Relaxed surfaces of Hf2TeO6 (P-31m)

Miller indices refer to the conventional cell with roughly a = 5.5 Å, c = 4.3 Å. A slab's termination, or an adsorbate's site, needn't be the most stable one. Unless it was free, the lattice is the bulk crystal's, which may come from another functional.

A (0001) slab (6 Hf, 18 O and 3 Te atoms), relaxed in r2SCAN+rVV10 with the first 11 atoms held:
27
Lattice="5.4053 0 0 -2.7027 4.6811 0 0 0 28.6421" pbc="T T F"
Hf 2.703 1.56 12.047
Hf 0 3.121 12.047
O 1.856 0 13.135
O -0.928 1.607 13.135
O 1.775 3.074 13.135
Te 0 0 14.321
O 3.55 0 15.507
O 0.928 1.607 15.507
O -1.775 3.074 15.507
Hf 2.703 1.56 16.595
Hf 0 3.121 16.595
O 1.555 0.204 8.293
O 4.451 1.245 8.293
O 2.102 3.232 8.293
Hf 2.703 1.56 9.104
Te 0 0 9.326
O 3.087 0.046 10.751
O 1.199 1.985 10.751
O 3.822 2.65 10.751
O -1.12 2.031 17.891
O 1.504 2.696 17.891
O -0.384 4.635 17.891
Te 0 0 19.316
Hf 0 3.121 19.539
O 0.601 1.449 20.349
O -1.749 3.436 20.349
O 1.147 4.477 20.349

A (0001) slab (6 Hf, 18 O and 3 Te atoms), relaxed in r2SCAN+rVV10 with the first 9 atoms held:
27
Lattice="5.4053 0 0 -2.7027 4.6811 0 0 0 27.4558" pbc="T T F"
O 3.55 0 12.047
O 0.928 1.607 12.047
O -1.775 3.074 12.047
Hf 2.703 1.56 13.135
Hf 0 3.121 13.135
O 1.856 0 14.222
O -0.928 1.607 14.222
O 1.775 3.074 14.222
Te 0 0 15.408
O 3.428 0 7.664
O 0.989 1.712 7.664
O -1.714 2.969 7.664
Hf 2.703 1.56 8.494
Hf 0 3.121 8.494
O 1.679 0 9.888
O -0.839 1.454 9.888
O 1.863 3.227 9.888
Te 0 0 10.73
O 3.472 0 16.645
O 0.967 1.674 16.645
O -1.736 3.007 16.645
Hf 2.703 1.56 17.71
Hf 0 3.121 17.71
O 1.734 0 18.802
O -0.867 1.502 18.802
O 1.836 3.179 18.802
Te 0 0 20.043

A (10-11) slab (8 Hf, 24 O and 4 Te atoms), relaxed in r2SCAN+rVV10 with the first 16 atoms held:
36
Lattice="5.4053 0 0 2.7027 6.5262 0 0 0 27.3676" pbc="T T F"
O 1.856 0.758 11.202
Hf 5.405 5.407 11.509
O 6.333 3.563 11.784
Te 5.405 1.584 12.053
O 7.18 6.131 12.322
Hf 2.703 4.288 12.597
O 3.55 2.411 12.904
O 4.478 5.079 13.344
O 0.928 1.258 14.023
O 1.856 3.926 14.464
Hf 2.703 2.049 14.771
O 3.63 0.206 15.046
Te 5.405 4.753 15.315
O 4.478 2.774 15.583
Hf 5.405 0.93 15.858
O 3.55 5.579 16.166
O 3.919 1.265 7.618
O 4.491 4.036 8.095
O 1.068 0.495 8.382
Hf 5.396 2.226 8.393
Te 2.88 4.722 8.788
O 1.962 2.987 8.937
Hf 2.789 0.949 9.2
O 6.186 5.672 9.699
O 4.553 1.892 10.143
O 3.552 4.609 10.643
O 1.853 1.728 16.724
O 6.257 4.445 17.225
O 4.625 0.665 17.669
Hf 2.616 5.388 18.168
O 3.443 3.35 18.43
Te 2.526 1.615 18.58
Hf 5.414 4.111 18.975
O 4.337 5.842 18.985
O 6.32 2.301 19.273
O 6.892 5.072 19.749
